Relaxed surfaces of MgCdBr4 (C2/m)

Miller indices refer to the conventional cell with roughly a = 14.4 Å, b = 4.0 Å, c = 6.8 Å, beta = 99.1°. A slab's termination, or an adsorbate's site, needn't be the most stable one. Unless it was free, the lattice is the bulk crystal's, which may come from another functional.

A (100) slab (8 Br, 2 Cd and 2 Mg atoms), relaxed in r2SCAN:
12
Lattice="3.9307 0 0 0 6.8363 0 0 0 24.026" pbc="T T F"
Br 0 2.353 7.19
Br 1.965 5.636 7.224
Cd 1.965 1.143 8.736
Mg 0 4.561 8.736
Br 1.965 3.487 10.248
Br 0 6.77 10.282
Br 1.965 1.216 13.743
Br 0 4.498 13.778
Cd 0 0.006 15.29
Mg 1.965 3.424 15.29
Br 0 2.35 16.801
Br 1.965 5.632 16.836

A (40-1) slab (20 Br, 5 Cd and 5 Mg atoms), relaxed in r2SCAN with the first 18 atoms held:
30
Lattice="3.9307 0 0 1.9653 14.145 0 0 0 32.4013" pbc="T T F"
Br 1.965 11.472 11.847
Mg 0 0 12.195
Br 3.931 2.673 12.542
Br 3.931 8.338 13.525
Cd 3.931 11.116 13.778
Br 3.931 13.893 14.032
Br 1.965 5.413 15.015
Mg 1.965 8.087 15.362
Br 1.965 10.76 15.709
Br 3.931 2.28 16.692
Cd 3.931 5.057 16.946
Br 3.931 7.835 17.2
Br 3.931 13.5 18.182
Mg 1.965 2.028 18.529
Br 1.965 4.701 18.877
Br 1.965 10.367 19.859
Cd 1.965 13.144 20.113
Br 3.931 1.777 20.367
Br 1.965 6.725 7.46
Br 3.931 3.314 8.645
Mg 3.931 5.915 8.904
Br 1.965 0.253 10.361
Cd 1.965 3.037 10.617
Br 1.965 5.794 10.865
Br 3.931 7.447 21.323
Mg 3.931 10.098 21.685
Br 3.931 12.779 22.041
Cd 1.965 7.149 23.33
Br 1.965 9.878 23.55
Br 3.931 6.163 24.809

A (511) slab (24 Br, 6 Cd and 6 Mg atoms), relaxed in r2SCAN:
36
Lattice="7.8858 0 0 3.912 11.2027 0 0 0 28.166" pbc="T T F"
Br 7.778 3.339 7.409
Br 4.04 3.588 7.517
Cd 1.974 2.824 8.961
Mg 5.906 2.77 9.092
Br 2.049 0.102 9.184
Br 5.862 0.158 9.175
Br 3.992 2.813 11.045
Br 7.858 2.957 10.994
Mg 3.952 0.155 11.109
Cd 7.913 0.186 11.104
Br 3.999 8.594 11.196
Br 7.823 8.652 11.189
Br 2.046 0.084 13.015
Br 5.883 0.162 12.994
Mg 5.91 8.593 13.094
Cd 9.861 8.595 13.096
Br 2.04 5.818 13.174
Br 5.863 5.893 13.157
Br 4.005 8.518 15.009
Br 7.828 8.592 14.992
Mg 3.958 5.817 15.072
Cd 7.893 5.815 15.07
Br 7.959 3.046 15.172
Br 3.91 3.124 15.151
Br 2.045 5.759 16.977
Br 5.869 5.816 16.97
Br 1.965 0.395 17.121
Cd 5.929 3.022 17.062
Mg 2.004 3.053 17.057
Br 5.984 0.251 17.172
Br 7.98 3.049 18.991
Br 3.908 3.106 18.982
Mg 7.936 0.437 19.074
Cd 3.983 0.384 19.205
Br 5.828 10.822 20.649
Br 9.976 11.072 20.757

A (201) slab (16 Br, 4 Cd and 4 Mg atoms), relaxed in r2SCAN with the first 10 atoms held:
24
Lattice="3.9307 0 0 1.9653 10.3213 0 0 0 30.4845" pbc="T T F"
Mg 1.965 0.242 12.017
Br 1.965 8.773 12.502
Br 1.965 4.799 13.761
Cd 3.931 2.882 14.187
Br 1.965 0.966 14.613
Br 3.931 7.313 15.871
Mg 1.965 5.523 16.357
Br 3.931 3.733 16.843
Br 1.965 10.081 18.101
Cd 3.931 8.164 18.528
Br 1.965 6.948 7.245
Br 1.965 3.468 7.865
Mg 3.931 5.131 7.976
Br 3.931 9.812 9.413
Cd 1.965 7.914 9.847
Br 3.931 5.996 10.426
Br 3.931 2.027 11.525
Br 1.965 6.25 18.96
Br 1.965 2.294 20.075
Mg 3.931 0.508 20.688
Br 3.931 9.058 21.186
Cd 1.965 3.297 22.6
Br 3.931 5.064 22.829
Br 3.931 1.359 23.226
